Relaxed structures: amorphous Ca70Ti20Y10

A learned potential made each cell by melting and quenching, and DFT then relaxed it at 0 K.

A cell of the glass, with its volume free (Ca70Ti20Y10), relaxed in r2SCAN:
100
Lattice="15.4812 0 0 0 15.4812 0 0 0 15.4812" pbc="T T T"
Ca 14.589 14.037 0.007
Ca 9.14 13.341 0.171
Y 5.315 1.253 0.257
Ca 14.863 2.733 0.366
Ca 14.901 6.423 0.461
Ca 8.567 2.537 0.861
Ca 8.633 9.873 0.999
Ca 11.619 7.845 1.071
Ca 2.648 4.252 1.271
Ca 5.527 7.954 1.553
Ti 6.221 12.037 1.839
Ca 14.968 10.056 1.897
Ti 4.496 14.125 2.173
Ti 7.04 14.585 2.195
Ca 2.034 0.859 2.602
Ca 11.68 4.228 2.57
Ca 12.077 12.643 2.674
Ca 5.982 4.286 2.787
Ca 13.662 0.928 3.088
Ca 3.512 10.901 3.209
Ca 1.863 7.267 3.279
Ca 8.672 6.684 3.353
Ca 9.991 0.042 3.487
Ti 8.574 12.513 3.52
Ca 15.338 4.212 3.753
Ca 0.18 13.225 3.845
Ti 7.025 10.311 3.999
Ti 5.921 13.016 4.189
Y 10.219 9.845 4.406
Ca 5.761 0.961 4.501
Ca 13.415 7.408 4.537
Ca 9.037 2.829 5.079
Ca 3.259 3.896 5.329
Ca 4.841 7.403 5.352
Ti 10.372 13.127 5.563
Ca 3.184 14.055 5.672
Ti 7.853 14.123 5.676
Ti 7.752 8.748 5.89
Y 12.74 14.977 5.912
Ca 1.232 9.866 5.982
Ti 8.339 11.452 6.129
Ca 13.155 11.058 6.219
Ca 0.539 1.415 6.286
Ca 12.781 3.528 6.383
Y 5.369 10.732 6.549
Ca 10.226 6.471 6.659
Ca 6.709 4.687 7.098
Ti 9.954 15.337 7.113
Ca 0.75 5.931 7.242
Ti 5.714 13.738 7.61
Ti 7.506 0.466 7.754
Ca 0.036 13.587 7.783
Ca 4.678 1.689 8.202
Ti 3.079 11.673 8.155
Ti 8.284 13.431 8.325
Ca 9.937 9.867 8.381
Ca 13.34 7.934 8.53
Ca 9.754 3.008 8.644
Y 3.365 8.716 8.641
Ca 11.592 13.117 8.743
Ca 6.979 7.837 8.921
Ca 12.919 0.922 9.245
Y 0.376 10.574 9.379
Ca 3.704 5.144 9.588
Ca 3.018 14.467 9.64
Ca 1.191 2.203 9.925
Ca 6.052 11.308 9.868
Ti 9.19 15.449 9.871
Ti 6.531 14.769 9.963
Ca 13.693 4.579 10.318
Ca 10.35 6.163 10.589
Ti 7.485 1.764 10.742
Ca 12.566 10.675 11.022
Y 7.113 4.784 11.076
Ca 0.925 7.54 11.15
Ca 2.93 11.004 11.65
Ca 15.463 13.717 11.614
Ca 8.631 12.672 11.805
Y 4.756 2.143 11.912
Y 10.182 2.361 12.042
Ca 5.072 7.771 12.065
Ca 11.717 14.269 12.439
Ca 9.05 9.048 12.453
Ca 14.059 1.67 12.636
Ca 4.714 14.093 12.615
Ca 12.978 7.642 12.851
Ca 1.413 4.458 13.059
Ti 7.37 2.998 13.275
Y 7.749 0.232 13.414
Ca 15.302 10.489 13.568
Ca 2.077 0.708 14.09
Ca 5.878 10.716 14.145
Ca 11.9 4.494 14.237
Ca 5.046 4.92 14.326
Ca 8.502 6.037 14.616
Ca 11.86 11.077 14.658
Ca 2.526 8.255 14.896
Ca 11.525 0.84 15.423
Ca 2.683 12.5 15.432
Ti 5.921 13.703 15.383

A cell of the glass, with its volume free (Ca70Ti20Y10), relaxed in r2SCAN:
100
Lattice="15.5013 0 0 0 15.5013 0 0 0 15.5013" pbc="T T T"
Ca 12.789 5.385 0.151
Ca 12.147 12.689 0.467
Ca 4.271 2.673 0.735
Ca 5.945 5.817 0.783
Y 0.293 2.445 0.913
Ca 3.172 8.173 1.008
Ca 11.932 9.002 1.249
Ca 5.642 14.967 1.35
Y 15.011 14.648 1.55
Y 0.044 10.948 1.727
Ca 7.973 9.129 1.843
Ca 8.384 12.909 1.956
Ca 4.831 11.303 2.075
Y 15.275 7.295 2.253
Ca 8.21 1.565 2.766
Ca 11.692 2.988 2.81
Y 2.251 4.933 2.772
Ca 9.113 5.558 2.758
Ti 14.432 4.381 3.018
Ca 11.601 14.932 3.093
Ca 2.322 1.024 3.491
Ti 12.989 11.483 3.459
Ti 12.455 6.098 3.816
Ti 10.517 11.614 3.874
Ca 2.073 12.97 3.949
Ti 14.528 1.304 4.127
Ti 13.438 8.703 4.194
Ti 14.35 13.726 4.291
Ca 5.357 3.506 4.365
Ca 5.722 7.489 4.374
Ca 2.083 8.908 4.382
Y 10.254 8.59 4.618
Y 7.635 11.066 4.841
Ca 5.399 14.507 4.815
Ti 0.543 3.455 4.93
Ti 15.113 10.877 4.871
Ti 14.803 6.094 5.194
Y 8.959 14.192 5.291
Ti 13.469 3.776 5.491
Ti 11.817 13.116 5.568
Ti 12.59 10.41 5.946
Ca 10.77 1.798 6.098
Ca 2.626 5.781 6.111
Ti 0.435 15.045 6.067
Ti 13.33 15.36 6.145
Ti 12.426 7.452 6.186
Ca 4.478 10.921 6.202
Ca 9.886 5.291 6.565
Ti 14.029 12.767 6.718
Ti 14.984 1.9 6.874
Y 2.708 2.335 6.857
Ca 7.086 1.398 7.156
Y 15.109 8.466 7.152
Ti 0.028 4.402 7.443
Ca 10.007 11.178 7.452
Ti 13.31 5.684 7.592
Ca 7.287 8.657 7.629
Ca 1.32 11.613 7.583
Ca 3.308 14.512 7.87
Ca 5.806 5.019 8.12
Ca 6.859 13.005 8.099
Ca 3.272 8.236 8.525
Ca 11.035 14.55 8.533
Ca 11.012 7.816 9.012
Ca 12.824 2.909 9.069
Ca 13.15 10.832 9.323
Ca 14.661 14.359 9.372
Ca 0.949 1.673 9.81
Ca 4.863 1.688 10.06
Ca 2.459 4.814 10.089
Ca 8.558 3.269 10.273
Ca 14.794 6.867 10.426
Ca 4.911 10.87 10.555
Ca 0.956 10.332 10.894
Ca 8.776 10.781 10.905
Ca 7.564 7.159 11.018
Ca 8.14 14.81 10.964
Ca 2.777 13.951 11.586
Ca 11.344 5.328 11.86
Ca 11.336 1.355 11.97
Ca 11.618 13.136 12.097
Ca 3.279 7.699 12.292
Ca 12.069 9.156 12.622
Ca 14.636 3.718 12.652
Ca 5.524 4.632 12.727
Ca 2.53 2.037 13.133
Ca 14.912 0.009 13.169
Ca 6.113 1.04 13.51
Ca 14.829 12.009 13.674
Ca 6.104 12.835 13.735
Ca 6.12 9.086 14.068
Ca 15.303 8.29 14.151
Ca 2.779 10.979 14.207
Ca 9.341 11.012 14.447
Ca 9.265 7.089 14.455
Ca 8.984 3.384 14.679
Ca 1.846 5.267 14.71
Ca 9.317 15.056 14.735
Ca 12.513 1.451 15.382
Ca 2.501 14.463 15.396

A cell of the glass, with its volume free (Ca70Ti20Y10), relaxed in r2SCAN:
100
Lattice="15.4826 0 0 0 15.4826 0 0 0 15.4826" pbc="T T T"
Ca 11.559 5.283 0.203
Ca 12.471 12.445 0.292
Ca 12.721 1.244 0.365
Ca 4.401 10.617 0.549
Ca 9.034 2.591 0.817
Ti 3.951 4.788 0.869
Ti 5.902 7.506 0.856
Ca 3.742 14.229 0.932
Ti 3.171 7.383 0.981
Ca 15.314 4.007 1.099
Ca 8.721 14.23 1.447
Ca 0.346 8.997 1.605
Ca 11.327 8.956 1.634
Ca 0.027 14.755 1.892
Ti 6.289 3.821 2.299
Y 8.522 6.025 2.299
Ca 7.648 9.612 2.444
Ca 2.984 2.195 2.554
Ti 5.006 6.141 2.875
Ca 11.666 3.267 3.365
Y 2.027 5.698 3.402
Ca 1.937 11.877 3.353
Ca 13.617 6.59 3.511
Ca 6.337 0.746 3.55
Ca 12.093 14.896 3.639
Y 4.197 8.931 3.653
Ca 5.723 12.498 3.697
Ca 13.506 11.155 4.097
Ca 15.145 2.156 4.319
Ti 4.98 3.915 4.434
Ca 9.618 12.087 4.624
Ca 10.06 8.368 5.026
Ca 8.3 3.456 5.071
Ca 3.177 15.164 5.123
Y 0.883 8.86 5.156
Ca 6.887 6.603 5.337
Ca 15.399 13.914 5.782
Ca 9.201 0.066 6.064
Ca 11.227 5.292 6.396
Ca 3.538 6.781 6.404
Ca 2.597 3.188 6.513
Ca 13.171 8.671 6.749
Ca 12.381 1.738 6.786
Ca 15.171 5.17 6.796
Ca 6.754 9.867 6.779
Ca 3.208 11.15 6.837
Y 5.634 1.674 6.93
Ca 6.415 13.609 7.046
Ti 15.362 11.1 7.535
Ca 12.415 13.385 7.518
Y 0.161 1.062 8.087
Ca 10.225 10.662 8.181
Ca 5.825 4.729 8.364
Ca 8.931 6.876 8.669
Ca 0.755 8.074 8.737
Ca 3.049 14.456 8.802
Ca 9.122 2.764 9.024
Ti 13.945 10.732 9.137
Ca 12.845 4.298 9.498
Ti 2.936 2.16 9.624
Ti 2.627 4.966 9.553
Ca 4.66 8.08 9.726
Ti 0.464 3.426 9.771
Y 15.256 13.435 9.823
Ca 9.143 14.168 9.781
Ca 5.99 0.53 10.225
Ca 12.399 7.918 10.177
Ca 5.888 11.867 10.236
Ca 12.679 0.642 10.401
Ca 2.125 10.818 10.409
Ti 0.95 1.027 11.067
Ti 4.663 3.656 11.108
Ca 8.791 9.432 11.309
Y 0.207 6.122 11.461
Ca 11.821 12.14 11.494
Ti 2.083 3.444 11.872
Ca 6.77 6.047 11.873
Ti 3.237 5.969 11.977
Ti 3.703 1.409 12.248
Ca 10.442 5.208 12.193
Ca 14.717 10.196 12.325
Ca 2.872 13.745 12.48
Ca 7.579 2.612 12.7
Ca 14.136 3.208 12.877
Ca 5.699 9.402 13.16
Ca 14.504 14.502 13.281
Ca 6.538 13.953 13.445
Ca 10.233 15.225 13.421
Y 2.285 8.501 13.559
Ca 11.627 8.783 13.599
Ti 4.014 3.791 13.764
Ti 4.596 6.427 14.249
Ti 2.095 5.572 14.459
Ca 1.619 1.501 14.61
Ca 14.567 7.006 14.641
Ca 8.868 11.208 14.638
Y 8.504 7.466 14.697
Ca 0.979 11.851 15.031
Ca 5.601 1.563 15.386
Ti 6.644 4.957 15.464

A cell of the glass, with its volume free (Ca70Ti20Y10), relaxed in r2SCAN:
100
Lattice="15.4823 0 0 0 15.4823 0 0 0 15.4823" pbc="T T T"
Ti 13.892 10.783 0.09
Ca 2.738 1.866 0.153
Ca 1.905 5.961 0.196
Ca 10.653 2.204 0.36
Ti 15.294 8.52 0.554
Ti 2.059 10.066 0.672
Ca 5.495 4.156 0.791
Ca 5.19 7.935 0.84
Ca 11.079 11.898 0.922
Ti 0.521 15.093 0.98
Ti 4.458 11.135 1.13
Ca 8.721 8.762 1.253
Y 7.46 12.267 1.334
Ti 2.359 13.024 1.411
Ca 14.504 2.319 1.608
Ca 7.25 0.478 1.692
Ca 11.318 5.713 1.904
Ti 14.156 13.184 1.866
Ti 15.464 10.782 2.341
Ti 3.475 15.325 2.486
Ti 4.721 12.997 2.709
Ca 12.5 9.16 2.769
Ca 14.726 5.906 2.919
Ca 10.833 14.818 2.907
Ca 8.472 3.946 3.05
Ca 2.311 7.913 3.199
Ca 2.349 3.701 3.459
Ti 2.751 11.064 3.535
Ti 1.168 0.269 3.603
Ti 0.759 12.996 3.59
Ti 14.052 15.275 3.627
Ca 5.854 10.128 4.05
Ca 11.902 2.758 4.2
Ca 5.579 6.194 4.302
Ca 9.451 11.548 4.31
Ca 5.564 2.101 4.378
Y 13.382 12.339 4.646
Ti 3.014 13.66 4.662
Ca 9.02 7.461 4.825
Ca 6.563 13.951 5.002
Ca 15.096 8.953 5.3
Ca 9.087 0.927 5.795
Ti 0.101 14.498 5.751
Ca 12.387 6.078 5.851
Ca 15.063 2.27 5.976
Ca 2.983 0.804 6.247
Y 1.187 11.715 6.293
Y 12.541 15.212 6.337
Ca 11.607 9.704 6.546
Ca 0.573 5.675 6.782
Ca 3.382 8.556 6.774
Ca 7.902 4.057 6.947
Ca 3.936 4.386 6.928
Ca 4.523 12.095 7.427
Ca 7.697 9.87 7.571
Ca 9.791 13.22 7.662
Ca 11.51 3.297 8.246
Y 9.847 6.898 8.43
Ca 13.758 12.281 8.48
Ca 5.694 15.471 8.476
Y 6.307 6.653 8.622
Ca 1.722 14.259 8.852
Ca 13.92 8.085 9.028
Ca 1.756 2.527 9.329
Ca 13.936 0.625 9.593
Ca 8.954 0.933 9.894
Ca 2.557 6.521 9.942
Ca 10.58 10.207 9.92
Ca 5.377 3.315 10.04
Ca 1.297 10.225 10.163
Ca 5.067 9.511 10.286
Ca 14.423 4.56 10.487
Y 8.609 4.644 10.644
Ca 7.544 12.58 10.721
Ca 11.433 13.795 11.237
Y 8.157 8.018 11.332
Ca 3.818 12.701 11.538
Ca 11.554 6.634 11.612
Ca 3.7 0.674 12.081
Ca 0.039 13.278 12.102
Ca 11.476 2.433 12.236
Ca 13.296 10.495 12.252
Ca 5.559 5.987 12.636
Ca 2.26 4.23 12.685
Y 15.309 7.492 12.779
Ca 15.376 1.397 13.156
Ca 7.177 2.189 13.34
Ca 3.103 8.634 13.349
Ca 9.752 10.648 13.45
Ca 6.197 10.545 13.828
Ti 0.567 10.339 13.882
Ca 8.928 14.387 14.059
Ca 8.96 5.574 14.371
Ti 2.924 11.8 14.412
Ti 2.027 14.37 14.412
Ca 13.765 4.765 14.489
Ca 13.015 14.596 14.73
Ca 12.161 8.142 14.794
Y 4.939 14.096 15.18
Ti 0.241 12.573 15.358

A cell of the glass, with its volume free (Ca70Ti20Y10), relaxed in r2SCAN:
100
Lattice="15.5003 0 0 0 15.5003 0 0 0 15.5003" pbc="T T T"
Ca 14.767 11.162 0.007
Ca 5.051 11.028 0.167
Ca 13.716 7.224 0.302
Ca 11.491 3.843 0.382
Ti 2.789 4.797 0.734
Ca 13.615 15.258 0.732
Ca 10.06 8.242 0.928
Ti 6.582 7.517 0.984
Ca 11.268 11.857 1.108
Ti 3.97 7.103 1.207
Ca 6.516 14.474 1.16
Ca 1.888 13.635 1.483
Ti 5.547 4.767 1.63
Y 2.288 9.818 1.773
Ca 15.206 3.895 2.093
Ti 1.426 6.816 2.175
Ti 8.29 5.838 2.293
Ca 3.866 1.622 2.527
Ca 8.174 2.562 2.498
Y 7.806 11.189 2.578
Ti 5.234 9.13 3.034
Ca 12.053 1.825 3.298
Ti 3.429 5.374 3.315
Ti 7.887 8.283 3.294
Ca 14.26 9.07 3.267
Ca 9.83 14.462 3.359
Ca 11.604 5.81 3.49
Ti 6.009 6.473 3.497
Y 4.744 12.308 3.683
Ca 13.39 12.682 3.952
Ca 15.425 0.2 4.168
Ti 2.864 7.938 4.278
Ca 10.613 9.736 4.39
Ca 1.303 11.11 4.886
Ca 1.723 3.111 5.076
Ca 5.723 3.686 5.154
Ti 6.71 9.975 5.207
Ca 0.16 6.48 5.264
Ca 6.559 15.404 5.331
Ti 4.074 10.012 5.634
Ca 8.428 6.188 5.733
Ti 5.286 7.651 5.691
Ti 3.264 5.74 5.915
Ca 9.598 2.506 5.995
Ca 2.965 14.476 6.086
Ca 13.458 3.627 6.21
Ca 8.677 12.543 6.254
Ca 12.227 15.267 6.439
Ti 5.48 12.146 6.611
Ca 12.107 7.227 6.888
Ti 3.031 7.961 7.071
Y 8.706 9.208 7.513
Ca 15.311 13.085 7.475
Ti 5.526 9.499 7.68
Ca 11.996 11.379 7.668
Y 0.032 1.225 7.757
Ca 3.616 2.124 8.024
Ca 15.427 9.081 8.018
Ca 5.32 5.744 8.449
Ca 1.445 5.125 8.568
Y 3.317 11.362 8.558
Ti 6.787 11.487 8.816
Ca 7.271 2.383 8.888
Y 5.689 14.317 8.891
Ca 9.424 14.723 9.1
Ca 11.486 2.408 9.26
Ca 9.331 5.622 9.467
Ca 13.667 5.052 9.901
Ca 13.358 14.858 10.029
Ca 11.543 8.505 10.138
Y 6.917 8.537 10.203
Ca 2.161 14.397 10.188
Ca 3.17 8.225 10.373
Ca 9.388 11.395 10.703
Ca 14.367 11.424 10.907
Ca 0.583 2.133 11.102
Ca 4.633 1.747 11.469
Ca 5.493 11.564 11.662
Ca 14.995 7.859 11.794
Y 6.471 5.279 11.969
Ca 9.048 2.64 12.25
Ca 2.898 4.955 12.309
Ca 7.47 14.714 12.305
Ca 11.42 5.735 12.781
Ca 12.716 1.766 12.931
Ca 2.049 10.998 12.962
Ca 11.618 13.524 13.035
Ca 8.594 8.106 13.16
Ca 15.498 14.301 13.236
Ca 5.014 8.242 13.515
Ca 11.995 9.779 13.486
Ca 3.941 14.287 13.791
Ca 15.034 4.518 13.86
Ca 8.382 11.669 14.378
Ca 1.671 7.554 14.601
Ca 1.83 1.734 14.834
Ca 5.856 2.276 14.794
Ti 5.12 5.458 14.767
Y 8.219 4.989 14.995
Ca 9.809 0.386 15.326

A cell of the glass, with its volume free (Ca70Ti20Y10), relaxed in r2SCAN:
100
Lattice="15.4749 0 0 0 15.4749 0 0 0 15.4749" pbc="T T T"
Ca 8.376 8.008 0.194
Ca 13.848 0.082 0.294
Ca 0.029 9.084 0.468
Y 11.574 10.119 0.856
Ca 7.569 14.982 1.08
Y 11.594 6.63 1.225
Ti 8.96 5.021 1.359
Ca 2.659 6.749 1.634
Ca 1.777 14.769 1.694
Ca 1.249 3.051 1.754
Y 5.954 5.413 1.891
Ca 5.46 9.42 1.966
Ca 8.491 11.382 1.958
Ca 4.722 1.952 2.141
Ca 14.424 12.379 2.371
Ca 11.941 3.114 2.625
Ca 11.136 14.623 2.745
Ca 14.595 5.594 2.812
Ca 4.924 13.204 2.956
Ca 8.476 2.325 3.178
Ti 7.81 7.084 3.375
Ti 10.178 8.233 3.449
Ca 13.684 8.888 3.525
Ca 2.249 10.316 3.465
Ti 9.953 5.411 3.687
Ca 14.501 0.814 3.949
Ca 11.265 11.399 4.433
Y 3.422 4.403 4.496
Y 1.333 7.284 4.782
Y 4.778 7.502 4.852
Ti 11.942 6.586 4.992
Ca 8.246 13.794 5.082
Y 2.243 1.328 5.257
Ca 7.811 9.799 5.291
Ca 1.675 13.295 5.329
Ca 5.786 0.781 5.393
Ca 7.052 4.626 5.415
Ti 0.374 3.879 5.527
Ti 13.013 4.129 5.678
Ti 9.302 6.925 5.715
Y 11.063 1.176 5.825
Ti 10.37 4.415 6.15
Ti 14.513 6.42 6.288
Ca 13.598 13.725 6.405
Ca 14.937 10.112 6.554
Ca 5.038 11.749 6.687
Ti 14.023 1.836 6.891
Ca 11.472 9.003 7.031
Y 2.097 5.609 7.465
Ti 12.245 5.818 7.61
Ti 0.41 0.036 7.695
Ca 2.71 9.087 7.729
Ca 10.534 13.121 7.747
Ti 14.623 4.277 7.847
Ti 1.263 2.482 8.011
Ca 4.708 3.398 8.035
Ca 6.263 7.316 8.02
Ca 8.443 1.549 8.104
Ti 11.901 3.113 8.064
Ca 3.695 15.161 8.154
Ti 12.194 0.526 8.718
Ca 9.139 5.259 8.899
Ca 1.289 12.485 9.063
Ca 8.563 10.259 9.15
Ca 7.064 13.747 9.373
Ti 14.509 1.769 9.506
Ca 14.987 7.489 9.478
Ti 14.234 14.525 9.659
Ca 13.169 11.108 10.033
Ti 1.165 0.367 10.168
Ca 11.086 7.736 10.434
Ca 4.996 10.211 10.518
Ca 1.306 3.891 10.755
Ca 3.755 6.505 10.783
Ca 13.094 4.608 10.998
Ca 10.288 2.282 11.13
Ca 10.796 13.844 11.145
Ca 4.135 1.597 11.265
Ca 6.824 3.97 11.479
Ca 3.962 13.439 11.567
Ca 7.44 7.656 11.843
Ca 1.286 9.855 12.016
Ca 13.322 0.752 12.239
Ca 7.579 0.163 12.655
Ca 0.673 13.826 12.726
Ca 10.037 10.335 12.869
Ca 13.064 7.984 13.425
Ca 10.013 5.323 13.514
Ca 1.117 1.783 13.626
Ca 0.895 6.206 13.617
Ca 13.617 11.795 13.869
Ca 6.654 11.784 13.963
Ca 4.378 8.254 14.075
Ca 3.953 4.218 14.263
Ca 4.373 15.458 14.608
Ca 13.59 3.986 14.725
Ca 10.487 13.459 14.81
Ca 10.447 1.806 14.998
Y 7.217 3.057 15.065
Ca 2.862 11.679 15.193
